Relaxed point defects in GaIn3N4 (Pmn21)

Each is one defect in a periodic cell, named by the atoms that it adds and removes. Nearby atoms may have rearranged, and its site needn't be the most stable one. Unless it was free, the lattice is the bulk crystal's, which may come from another functional.

Ga in place of one N atom (Ga9In24N31, charge +2), loosely relaxed in r2SCAN:
64
Lattice="6.9047 5.981 -5.5854 6.9047 -5.981 -5.5854 -6.9047 5.981 -5.5854" pbc="T T T"
N 6.945 4.788 -14.92
In 5.184 3.906 -14.104
In 8.659 3.968 -13.992
Ga 5.502 6.118 -12.463
N 10.349 0.995 -12.014
N 3.46 1.063 -12.023
N 3.697 6.982 -12.008
N 6.91 0.899 -11.829
N 8.56 4.002 -11.802
N 1.57 4.063 -11.843
N 5.275 4.115 -11.795
N 1.684 9.986 -11.825
In 5.173 1.933 -11.156
In 8.66 1.914 -11.157
In 1.736 2.012 -11.243
Ga -0.016 4.985 -11.153
In 1.789 7.945 -11.189
In 3.304 4.992 -11.07
Ga 6.999 4.624 -10.974
N 6.899 -1.007 -9.233
N 0.014 4.942 -9.214
N -1.884 2.007 -9.138
N 1.827 1.957 -9.057
N 6.915 4.91 -9.129
N 3.43 -0.817 -9.001
N 10.386 -0.841 -9.005
N 5.047 1.922 -8.997
N 8.728 1.922 -8.987
N 3.433 5.128 -8.968
N -1.83 7.854 -9.035
N 1.869 7.891 -9.037
In -0.004 0.906 -8.875
Ga 10.365 1.039 -8.468
In 8.633 -1.956 -8.425
Ga 3.403 1.025 -8.367
In 6.893 0.951 -8.37
In -1.73 4.018 -8.399
In 5.129 3.974 -8.36
In 8.709 3.981 -8.365
In 0.026 6.921 -8.415
Ga 3.448 6.984 -8.362
In 5.168 -1.887 -8.342
In 1.701 3.989 -8.328
N 3.326 1.077 -6.413
N 5.27 -1.868 -6.205
N 6.939 0.854 -6.208
N 5.277 3.999 -6.228
N 1.607 4.076 -6.18
N -1.623 4.164 -6.233
N 6.909 -5.177 -6.142
In 5.15 -3.953 -5.713
Ga 6.928 4.861 -5.668
In 3.447 -0.9 -5.575
In 5.151 1.94 -5.617
Ga 0.008 5.041 -5.591
In 3.471 5.008 -5.599
In -3.468 5.077 -5.578
In 1.559 1.998 -5.54
In -1.5 2.247 -5.351
N 3.454 -0.827 -3.428
N 1.839 1.938 -3.37
N -1.825 1.974 -3.257
Ga 3.454 1.007 -2.796
In 0.024 0.945 -2.742

Ga in place of one N atom (Ga9In24N31, charge +4), loosely relaxed in r2SCAN:
64
Lattice="6.9047 5.981 -5.5854 6.9047 -5.981 -5.5854 -6.9047 5.981 -5.5854" pbc="T T T"
N 6.915 4.948 -14.805
In 5.228 4.021 -13.933
In 8.598 4.018 -13.926
Ga 3.462 7.003 -13.917
N 3.434 1.045 -11.995
N 10.389 1.072 -11.988
N 3.437 7.017 -11.983
N 8.542 4.048 -11.764
N 1.593 4.055 -11.802
N 5.281 4.051 -11.77
N 1.604 9.994 -11.786
N 6.908 0.843 -11.644
In 1.697 1.978 -11.162
In 5.129 2.008 -11.151
In 3.444 5.043 -11.173
Ga 0.002 10.936 -11.159
In 8.683 2.006 -11.136
Ga 6.91 4.958 -11.145
In 1.722 7.948 -11.142
Ga -0.206 5.095 -10.264
N 6.905 4.946 -9.199
N 6.929 -1.041 -8.966
N 3.384 -0.796 -8.992
N 10.445 -0.801 -9.023
N -1.822 1.958 -8.97
N 1.81 1.971 -8.987
N 5.017 1.978 -8.983
N 8.779 1.968 -8.968
N 3.393 5.149 -8.995
N -1.807 7.903 -8.974
N 1.82 7.913 -8.966
In 4.979 -2.068 -8.584
In 8.901 -2.117 -8.55
In 6.892 1.177 -8.538
In -0.001 0.924 -8.38
In 5.158 4.05 -8.37
In 8.643 4.041 -8.359
Ga 3.432 1.042 -8.333
In 1.792 3.97 -8.261
Ga -3.419 6.967 -8.348
Ga 3.432 6.989 -8.341
In -1.838 3.924 -8.175
In 0.011 7.087 -8.188
Ga 6.973 -1.069 -6.994
N 3.468 1.037 -6.402
N 6.906 -5.151 -6.188
N 0.001 0.811 -6.222
N 5.304 4.025 -6.212
N 5.421 -1.86 -6.071
N 6.897 0.681 -6.054
N 1.621 4.056 -6.103
N -1.617 4.044 -6.037
In 5.222 -3.996 -5.556
In 3.453 -0.93 -5.583
In -1.707 1.899 -5.574
In 1.707 1.923 -5.603
In 5.171 1.991 -5.569
In -3.526 5.065 -5.575
In 3.518 5.072 -5.602
Ga 0.015 4.969 -5.47
N 3.519 -0.856 -3.403
N 1.857 1.844 -3.44
N -1.837 1.873 -3.403
In 0.01 0.928 -2.756

Ga in place of one N atom (Ga9In24N31, charge -2), loosely relaxed in r2SCAN:
64
Lattice="6.9047 5.981 -5.5854 6.9047 -5.981 -5.5854 -6.9047 5.981 -5.5854" pbc="T T T"
N 6.925 4.937 -14.794
In 5.2 3.976 -13.966
In 8.623 3.987 -13.91
Ga 3.48 7.052 -13.931
N 3.463 1.018 -12.005
N 10.44 1.14 -12.037
N 3.463 7.127 -12.001
N 1.612 4.088 -11.92
N 6.782 0.97 -11.797
N 5.253 4.026 -11.816
N 8.513 3.984 -11.752
N 1.612 10.019 -11.818
In 1.707 2.006 -11.331
In 3.454 5.1 -11.329
In 8.621 1.886 -11.19
Ga 6.868 4.877 -11.153
Ga 0.048 10.94 -11.154
In 5.096 2.034 -11.113
In 1.718 7.983 -11.138
N -0.018 4.973 -9.323
N 1.857 1.871 -9.175
N 6.89 4.897 -9.208
N 3.5 5.213 -9.177
N 6.804 -0.942 -9.142
N 3.415 -0.866 -8.993
N 8.755 1.933 -9.021
N -1.791 1.965 -8.974
N 5.03 1.963 -8.955
N -1.847 7.904 -9.029
N 1.821 7.914 -8.974
N 10.431 -0.784 -8.902
In 8.627 -1.965 -8.582
In 1.785 3.992 -8.627
In 5.138 -1.988 -8.369
In 0.057 0.956 -8.384
Ga 3.424 0.992 -8.378
In 5.106 4.039 -8.359
In 8.645 3.994 -8.389
In -0.015 6.899 -8.378
Ga -3.428 6.961 -8.352
Ga 3.467 7.003 -8.401
In 6.894 1.017 -8.346
In -1.677 4.032 -8.343
N 3.501 0.869 -6.439
N 6.89 -5.167 -6.217
N 5.32 -1.956 -6.228
N -0.056 0.695 -6.237
N 6.905 0.897 -6.202
Ga 1.599 4.005 -6.188
N 5.402 4.036 -6.218
N -1.775 4.09 -6.186
Ga 6.905 -0.975 -5.67
In 3.48 -1.056 -5.571
In -1.648 2.014 -5.609
In 5.127 1.985 -5.612
In -3.547 5.055 -5.555
In 5.244 -3.973 -5.548
In 1.733 1.698 -5.5
Ga -0.239 5.121 -5.52
In 3.653 5.132 -5.531
N 3.471 -0.866 -3.418
N -1.821 1.947 -3.449
N 1.816 1.845 -3.286
In -0.049 0.901 -2.789

Ga in place of one N atom (Ga9In24N31, charge +3, atomic moments summing to 0.7 μB), loosely relaxed in r2SCAN:
64
Lattice="6.9047 5.981 -5.5854 6.9047 -5.981 -5.5854 -6.9047 5.981 -5.5854" pbc="T T T"
N 6.928 4.828 -14.865
In 5.161 3.901 -14.109
In 8.663 3.968 -13.991
Ga 5.512 6.149 -12.398
N 10.351 0.992 -12.013
N 3.467 1.075 -12.041
N 3.685 6.96 -12.013
N 1.57 4.059 -11.852
N 6.91 0.9 -11.831
N 8.566 3.995 -11.807
N 5.285 4.171 -11.824
N 1.671 9.989 -11.8
In 1.744 2.017 -11.253
In 5.177 1.948 -11.174
In 8.66 1.914 -11.159
In 1.766 7.938 -11.191
In 3.295 4.982 -11.064
Ga 7.016 4.6 -10.964
N 6.89 -1.013 -9.237
N 0.012 4.938 -9.221
N -1.863 1.967 -9.089
N 1.859 1.97 -9.066
N 6.916 4.907 -9.129
N 3.434 -0.82 -9.007
N 10.375 -0.849 -9.008
N 5.059 1.937 -9.018
N 8.736 1.926 -8.989
N 3.441 5.13 -8.965
N -1.831 7.853 -9.043
N 1.869 7.893 -9.04
In 0.038 0.94 -8.876
Ga 10.349 1.021 -8.465
In 8.62 -1.96 -8.43
Ga 3.428 1.023 -8.385
In 6.897 0.952 -8.387
In -1.729 4.013 -8.409
In 0.024 6.917 -8.417
Ga 3.445 6.981 -8.361
In 5.167 -1.885 -8.325
In 1.705 4 -8.341
In 5.134 3.976 -8.347
In 8.703 3.978 -8.346
N 3.358 1.058 -6.431
N 5.267 -1.892 -6.19
N 6.939 0.839 -6.225
N 5.279 4.001 -6.21
N 1.589 4.07 -6.191
N -1.63 4.169 -6.244
N 6.913 -5.175 -6.133
In 5.15 -3.971 -5.689
Ga 6.887 -1.006 -5.573
In 3.448 -0.915 -5.573
In 5.171 1.934 -5.622
In 1.645 2.016 -5.559
Ga 6.92 4.874 -5.64
Ga -0.004 5.043 -5.589
In 3.466 5.008 -5.6
In -3.476 5.094 -5.582
In -1.634 2.288 -5.341
N 3.45 -0.839 -3.426
N 1.821 1.926 -3.401
N -1.818 1.97 -3.265
Ga 3.454 0.998 -2.814
In 0.019 0.933 -2.735

Ga in place of one N atom (Ga9In24N31, charge -1, atomic moments summing to 0.7 μB), loosely relaxed in r2SCAN:
64
Lattice="6.9047 5.981 -5.5854 6.9047 -5.981 -5.5854 -6.9047 5.981 -5.5854" pbc="T T T"
N 6.931 4.938 -14.799
In 5.213 3.978 -13.964
In 8.629 3.99 -13.92
Ga 3.481 7.052 -13.931
N 3.474 1.012 -12.004
N 10.446 1.143 -12.038
N 3.449 7.109 -12.002
N 1.614 4.085 -11.907
N 6.834 0.894 -11.803
N 5.272 3.997 -11.812
N 8.516 3.995 -11.761
N 1.609 10.016 -11.821
In 1.719 2.004 -11.318
In 3.468 5.084 -11.325
In 8.639 1.906 -11.189
Ga 6.87 4.874 -11.154
Ga 0.045 10.943 -11.156
In 5.126 2.001 -11.122
In 1.711 7.977 -11.142
N -0.027 4.977 -9.326
N 1.857 1.887 -9.16
N 6.896 4.909 -9.211
N 3.507 5.208 -9.174
N 6.825 -0.961 -9.148
N 3.427 -0.854 -8.988
N 8.757 1.933 -9.024
N -1.796 1.967 -8.979
N 5.044 1.952 -8.965
N -1.843 7.906 -9.023
N 1.825 7.915 -8.976
N 10.441 -0.785 -8.895
In 1.775 4.01 -8.653
In 8.65 -1.965 -8.549
In 5.137 -1.995 -8.366
In 0.05 0.958 -8.4
Ga 3.424 1.007 -8.38
In -1.689 4.032 -8.367
In 5.119 4.033 -8.372
In 8.647 3.997 -8.395
In -0.009 6.901 -8.396
Ga -3.422 6.96 -8.351
Ga 3.468 7.001 -8.402
In 6.906 1.015 -8.35
N 3.449 0.946 -6.428
N -0.08 0.692 -6.252
N 6.896 -5.157 -6.203
N 5.306 -1.928 -6.23
N 6.895 0.895 -6.21
Ga 1.623 3.997 -6.203
N 5.39 4.042 -6.224
N -1.772 4.071 -6.2
Ga 6.904 -0.972 -5.671
In 5.244 -3.953 -5.553
In 3.47 -1.019 -5.583
In -1.677 1.993 -5.607
In 5.133 1.993 -5.606
In -3.556 5.051 -5.554
In 1.661 1.668 -5.452
Ga -0.309 5.095 -5.477
In 3.669 5.158 -5.516
N 3.467 -0.857 -3.429
N -1.82 1.947 -3.448
N 1.817 1.853 -3.279
In -0.056 0.9 -2.768

In in place of one N atom (Ga8In25N31, charge +2), loosely relaxed in r2SCAN:
64
Lattice="6.9047 5.981 -5.5854 6.9047 -5.981 -5.5854 -6.9047 5.981 -5.5854" pbc="T T T"
N 6.858 4.722 -14.958
In 8.606 3.943 -14.005
In 5.152 3.96 -13.959
Ga 3.485 7.024 -13.949
N 10.329 1.056 -12.052
N 3.447 0.969 -11.976
N 3.6 7.073 -11.992
N 6.88 0.888 -11.824
N 5.224 3.954 -11.773
N 8.526 4.006 -11.759
N 1.64 9.978 -11.849
N 1.62 4.134 -11.737
In 1.774 2.049 -11.293
In 3.469 5.096 -11.151
In 1.764 7.936 -11.192
In 5.136 1.877 -11.126
In 8.627 1.888 -11.132
Ga -0.012 5.011 -11.124
Ga 6.826 4.505 -10.966
N 6.907 -1 -9.227
In -0.156 0.877 -9.238
N -1.932 2.018 -9.157
N -0.025 4.954 -9.193
N 1.798 1.959 -9.073
N 6.882 4.909 -9.131
N 3.4 -0.835 -8.982
N 10.388 -0.811 -8.982
N 5.038 1.915 -8.964
N 8.724 1.9 -8.973
N 3.426 5.151 -9.013
N -1.878 7.89 -9.015
N 1.829 7.891 -9.033
In 5.163 -1.932 -8.432
Ga 3.405 1.029 -8.414
In 1.708 4.009 -8.384
In 5.076 3.979 -8.372
In 8.686 3.965 -8.389
In -0.016 6.939 -8.406
Ga 3.428 6.991 -8.4
In 8.632 -1.825 -8.277
In 6.879 0.96 -8.345
In -1.732 4.006 -8.35
Ga -3.433 6.969 -8.32
In 0.927 0.483 -6.844
N 3.191 1.079 -6.394
N 5.288 -1.824 -6.27
N 5.211 3.996 -6.256
N 6.877 0.872 -6.186
N -1.611 4.084 -6.189
N 1.652 4.222 -6.22
N 6.866 -5.161 -6.077
In 5.084 -3.867 -5.758
Ga 6.885 4.796 -5.709
In 5.118 1.965 -5.583
In -3.486 4.988 -5.568
Ga -0.01 5.041 -5.589
In 3.507 5.113 -5.566
In 3.48 -0.931 -5.539
In -1.532 2.029 -5.528
In 1.694 2.39 -5.195
N 3.448 -0.831 -3.411
N -1.832 1.94 -3.352
N 1.835 2.004 -3.125
In -0.022 0.938 -2.734

In in place of one N atom (Ga8In25N31, charge +4), loosely relaxed in r2SCAN:
64
Lattice="6.9047 5.981 -5.5854 6.9047 -5.981 -5.5854 -6.9047 5.981 -5.5854" pbc="T T T"
N 6.908 4.948 -14.81
In 5.217 4.027 -13.939
In 8.599 4.029 -13.935
Ga 3.454 6.998 -13.921
N 3.438 1.051 -12.002
N 10.371 1.058 -11.999
N 3.439 7.02 -11.987
N 8.533 4.049 -11.775
N 1.574 4.064 -11.82
N 5.276 4.052 -11.778
N 1.605 10.015 -11.798
N 6.905 0.851 -11.618
In 1.7 1.98 -11.171
In 3.44 5.042 -11.185
Ga 6.905 4.958 -11.157
In 1.722 7.969 -11.171
Ga 0 10.943 -11.163
In 5.12 2.016 -11.14
In 8.688 2.014 -11.129
In -0.089 5.028 -10.134
N 6.905 4.952 -9.211
N 6.915 -1.035 -8.98
N 3.385 -0.798 -8.996
N 10.431 -0.805 -9.012
N -1.83 1.947 -8.99
N 1.821 1.955 -8.993
N 5.014 1.987 -8.983
N 8.787 1.982 -8.973
N 3.392 5.14 -9.003
N -1.809 7.91 -8.988
N 1.82 7.921 -8.987
In 4.97 -2.086 -8.573
In 8.866 -2.108 -8.559
In 6.898 1.191 -8.538
In -0.002 0.927 -8.39
In 5.167 4.056 -8.373
In 8.64 4.053 -8.371
Ga -3.415 6.97 -8.354
Ga 3.443 1.031 -8.334
Ga 3.422 6.98 -8.349
In 1.877 3.911 -8.173
In -1.91 3.878 -8.123
In 0.011 7.172 -8.136
Ga 6.932 -1.038 -7.009
N 3.466 1.04 -6.402
N 6.904 -5.145 -6.185
N 5.363 -1.897 -6.198
N 6.903 0.749 -6.174
N 0 0.811 -6.234
N 5.3 4.037 -6.215
N -1.629 4.036 -6.012
N 1.622 4.042 -6.05
In 5.205 -4 -5.584
In 3.456 -0.938 -5.604
In -1.706 1.885 -5.561
In 1.705 1.901 -5.581
In 5.179 1.996 -5.589
In -3.532 5.079 -5.565
In 3.521 5.075 -5.581
Ga 0.004 4.969 -5.463
N 3.523 -0.853 -3.419
N 1.854 1.842 -3.425
N -1.843 1.855 -3.405
In 0.006 0.928 -2.752

In in place of one N atom (Ga8In25N31, charge -2), loosely relaxed in r2SCAN:
64
Lattice="6.9047 5.981 -5.5854 6.9047 -5.981 -5.5854 -6.9047 5.981 -5.5854" pbc="T T T"
N 6.928 4.937 -14.788
In 5.21 3.966 -13.966
In 8.622 3.985 -13.899
Ga 3.483 7.072 -13.927
N 3.473 1.007 -12.004
N 10.455 1.166 -12.039
N 3.467 7.158 -12.003
N 1.62 4.094 -11.91
N 6.766 0.998 -11.792
N 5.249 4.016 -11.823
N 1.613 10.019 -11.821
N 8.514 3.977 -11.743
In 1.704 1.988 -11.378
In 3.478 5.127 -11.373
In 8.623 1.876 -11.187
In 5.076 2.045 -11.096
Ga 6.857 4.85 -11.147
In 1.716 7.99 -11.132
Ga 0.062 10.935 -11.146
N -0.039 4.991 -9.354
N 1.858 1.85 -9.214
N 6.882 4.883 -9.203
N 3.52 5.233 -9.217
N 6.803 -0.931 -9.137
N 3.411 -0.87 -8.986
N 8.756 1.936 -9.022
N -1.783 1.971 -8.972
N -1.849 7.899 -9.03
N 1.819 7.915 -8.969
N 10.443 -0.774 -8.873
N 5.019 1.966 -8.943
In 1.792 3.996 -8.805
In 8.632 -1.967 -8.59
In 5.137 -1.989 -8.377
In 0.066 0.961 -8.378
Ga 3.415 0.988 -8.373
In 8.645 3.996 -8.389
In -0.015 6.898 -8.373
Ga 3.468 7.007 -8.405
In 6.893 1.032 -8.346
In -1.667 4.036 -8.334
In 5.086 4.041 -8.347
Ga -3.417 6.949 -8.344
N 3.511 0.835 -6.435
N 6.878 -5.179 -6.216
N 5.336 -1.959 -6.245
N -0.075 0.661 -6.235
N 6.905 0.915 -6.209
In 1.629 3.962 -6.249
N 5.425 4.034 -6.213
N -1.802 4.1 -6.178
Ga 6.899 -0.955 -5.698
In 3.498 -1.09 -5.572
In -1.633 2.024 -5.607
In 5.114 1.987 -5.612
In 5.261 -3.955 -5.542
In -3.568 5.056 -5.541
Ga -0.302 5.166 -5.505
In 3.73 5.179 -5.496
In 1.732 1.581 -5.444
N -1.821 1.95 -3.452
N 3.474 -0.872 -3.422
N 1.808 1.826 -3.24
In -0.073 0.885 -2.782

In in place of one N atom (Ga8In25N31, charge +3, atomic moments summing to 0.7 μB), loosely relaxed in r2SCAN:
64
Lattice="6.9047 5.981 -5.5854 6.9047 -5.981 -5.5854 -6.9047 5.981 -5.5854" pbc="T T T"
N 6.872 4.789 -14.883
In 8.635 3.925 -14.034
In 5.142 3.964 -13.961
N 10.305 1.077 -12.067
N 3.452 0.968 -11.971
N 3.555 7.045 -12.014
N 6.881 0.883 -11.822
N 5.225 3.969 -11.778
N 8.496 4.105 -11.799
N 1.635 9.982 -11.817
N 1.619 4.103 -11.722
In 1.776 2.026 -11.266
In 8.606 1.936 -11.157
In 1.745 7.926 -11.199
In 5.142 1.892 -11.133
Ga -0.012 4.997 -11.131
In 3.46 5.077 -11.143
Ga 6.804 4.529 -10.942
N 6.916 -1.01 -9.228
In -0.198 0.928 -9.241
N -1.971 2.03 -9.161
N -0.025 4.943 -9.199
N 6.88 4.91 -9.112
N 3.418 -0.845 -8.989
N 10.374 -0.817 -8.992
N 1.779 1.909 -9.012
N 5.04 1.926 -8.971
N 8.708 1.923 -9
N 3.427 5.132 -9.003
N -1.878 7.895 -9.016
N 1.82 7.879 -9.042
In 5.177 -1.946 -8.444
Ga 3.44 1.011 -8.418
In 6.879 0.957 -8.366
Ga 10.354 1.037 -8.385
In -1.736 4.011 -8.353
In 1.703 3.997 -8.39
In 8.677 3.971 -8.364
In -0.022 6.927 -8.404
Ga 3.423 6.978 -8.417
In 8.627 -1.835 -8.261
In 5.084 3.979 -8.342
Ga -3.432 6.966 -8.315
In 0.98 0.5 -6.855
N 3.227 1.061 -6.398
N 5.287 -1.829 -6.282
N 6.881 0.854 -6.206
N 5.227 4.008 -6.216
N -1.59 4.06 -6.192
N 1.654 4.202 -6.227
N 6.857 -5.151 -6.068
In 5.066 -3.861 -5.766
Ga 6.894 4.821 -5.667
In -1.612 2.006 -5.564
In 5.152 1.959 -5.584
In -3.468 4.983 -5.573
Ga 0.002 5.032 -5.584
In 3.501 5.136 -5.573
In 3.496 -0.937 -5.525
In 1.849 2.409 -5.193
N 3.441 -0.832 -3.4
N -1.825 1.923 -3.391
N 1.827 1.991 -3.147
In -0.025 0.934 -2.725

In in place of one N atom (Ga8In25N31, charge +1, atomic moments summing to 0.7 μB), loosely relaxed in r2SCAN:
64
Lattice="6.9047 5.981 -5.5854 6.9047 -5.981 -5.5854 -6.9047 5.981 -5.5854" pbc="T T T"
N 6.884 4.755 -14.966
In 5.188 3.968 -13.953
Ga 3.514 7.014 -13.957
In 8.587 3.972 -13.948
N 3.447 0.973 -12.013
N 10.374 1.031 -12.043
N 3.565 7.063 -11.989
N 6.885 0.862 -11.81
N 5.227 3.906 -11.768
N 8.559 3.885 -11.761
N 1.619 4.155 -11.776
N 1.643 9.966 -11.841
In 1.768 2.063 -11.363
In 3.493 5.072 -11.158
In 1.737 7.928 -11.172
In 8.656 1.838 -11.13
In 5.13 1.856 -11.114
Ga -0.012 5.008 -11.128
Ga 6.883 4.501 -11.002
N 6.895 -1.018 -9.235
N -1.899 1.995 -9.165
N 1.895 2.011 -9.201
N -0.012 4.951 -9.193
In -0.009 0.915 -9.116
N 6.893 4.854 -9.119
N 3.382 -0.832 -8.967
N 10.405 -0.826 -8.982
N 5.037 1.882 -8.953
N 8.748 1.875 -8.971
N 3.446 5.154 -9.019
N -1.855 7.891 -9.023
N 1.832 7.898 -9.017
In 5.151 -1.896 -8.371
Ga 3.354 1.033 -8.385
In 6.889 0.954 -8.36
In 8.695 3.944 -8.383
In -1.738 3.995 -8.39
In 1.723 3.996 -8.402
In 5.09 3.953 -8.381
In -0.007 6.933 -8.388
Ga 3.427 6.985 -8.38
In 8.633 -1.836 -8.315
Ga -3.416 6.958 -8.343
In 0.271 0.707 -6.547
N 3.244 1.082 -6.399
N 5.239 3.978 -6.254
N 6.892 -5.157 -6.153
N 5.268 -1.819 -6.228
N 6.889 0.858 -6.201
N -1.653 4.149 -6.219
N 1.674 4.231 -6.232
In 5.138 -3.892 -5.747
Ga 6.895 4.828 -5.706
In 3.393 -0.927 -5.58
In 5.146 1.937 -5.595
In -3.523 5.032 -5.551
Ga -0.012 5.019 -5.595
In 3.553 5.107 -5.564
In -1.737 2.174 -5.438
In 1.891 2.363 -5.281
N 3.442 -0.838 -3.438
N -1.846 1.972 -3.305
N 1.857 1.999 -3.189
In -0.006 0.917 -2.808

In in place of one N atom (Ga8In25N31, charge -1, atomic moments summing to 0.7 μB), loosely relaxed in r2SCAN:
64
Lattice="6.9047 5.981 -5.5854 6.9047 -5.981 -5.5854 -6.9047 5.981 -5.5854" pbc="T T T"
N 6.932 4.938 -14.796
In 5.219 3.97 -13.967
In 8.627 3.988 -13.911
Ga 3.484 7.071 -13.927
N 3.485 0.997 -12.003
N 10.459 1.167 -12.042
N 3.459 7.144 -12.004
N 1.623 4.09 -11.892
N 6.815 0.929 -11.796
N 5.267 3.986 -11.822
N 8.519 3.988 -11.754
N 1.606 10.015 -11.822
In 1.717 1.981 -11.366
In 3.495 5.114 -11.37
In 8.642 1.9 -11.188
Ga 6.86 4.844 -11.151
Ga 0.05 10.938 -11.151
In 5.103 2.016 -11.107
In 1.713 7.983 -11.135
N -0.044 4.996 -9.351
N 1.862 1.862 -9.201
N 6.892 4.895 -9.208
N 3.529 5.226 -9.213
N 6.822 -0.947 -9.134
N 3.425 -0.862 -8.985
N 8.76 1.937 -9.026
N -1.787 1.973 -8.977
N 5.035 1.955 -8.953
N -1.845 7.902 -9.025
N 1.823 7.915 -8.971
N 10.446 -0.777 -8.869
In 1.788 4.009 -8.824
In 8.651 -1.969 -8.556
In 5.136 -1.999 -8.37
In 0.062 0.962 -8.393
Ga 3.418 0.999 -8.379
In -1.677 4.035 -8.357
In 5.104 4.035 -8.362
In 8.649 3.998 -8.393
In -0.01 6.904 -8.391
Ga 3.469 7.004 -8.407
In 6.908 1.033 -8.346
Ga -3.41 6.95 -8.343
N 3.461 0.91 -6.426
N -0.097 0.652 -6.252
In 1.618 3.952 -6.255
N 6.882 -5.169 -6.206
N 5.324 -1.932 -6.244
N 6.897 0.912 -6.214
N 5.397 4.041 -6.217
N -1.785 4.087 -6.19
Ga 6.899 -0.953 -5.693
In 3.49 -1.051 -5.583
In -1.651 2.005 -5.606
In 5.122 1.992 -5.606
In 5.26 -3.939 -5.547
In -3.574 5.047 -5.543
In 3.717 5.201 -5.487
In 1.664 1.553 -5.404
Ga -0.374 5.163 -5.446
N -1.819 1.949 -3.453
N 3.472 -0.864 -3.43
N 1.813 1.834 -3.237
In -0.077 0.886 -2.764
